Relaxed surfaces of SiNi3 (Pm-3m)

Miller indices refer to the conventional cell with roughly a = 3.5 Å. A slab's termination, or an adsorbate's site, needn't be the most stable one. Unless it was free, the lattice is the bulk crystal's, which may come from another functional.

A (111) slab with C added as an adsorbate (CNi12Si4), relaxed in RPBE with the first 8 atoms held:
17
Lattice="4.997 0 0 2.4985 4.3276 0 0 0 20.1001" pbc="T T F"
Si 0 0 5.785
Ni 3.761 2.171 5.754
Ni 6.233 2.171 5.754
Ni 4.997 4.313 5.754
Si 4.997 2.885 7.75
Ni 1.255 0.725 7.788
Ni 3.742 0.725 7.788
Ni 2.499 2.878 7.788
Si 2.499 1.443 9.776
Ni 4.997 1.46 9.835
Ni 3.763 3.598 9.835
Ni 6.231 3.598 9.835
Si 0 0 11.718
Ni 3.755 2.168 12.011
Ni 6.24 2.168 12.011
Ni 4.997 4.32 12.011
C 4.997 2.885 13.099

A (111) slab with C added as an adsorbate (CNi12Si4), relaxed in RPBE with the first 8 atoms held:
17
Lattice="4.997 0 0 2.4985 4.3276 0 0 0 20.1001" pbc="T T F"
Si 0 0 5.785
Ni 3.761 2.171 5.754
Ni 6.233 2.171 5.754
Ni 4.997 4.313 5.754
Si 4.997 2.885 7.75
Ni 1.255 0.725 7.788
Ni 3.742 0.725 7.788
Ni 2.499 2.878 7.788
Si 2.499 1.442 9.788
Ni 4.997 1.46 9.835
Ni 3.763 3.598 9.835
Ni 6.232 3.598 9.835
Si 0 0 11.696
Ni 3.753 2.167 11.999
Ni 6.241 2.167 11.999
Ni 4.997 4.322 11.998
C 2.499 1.443 13.04
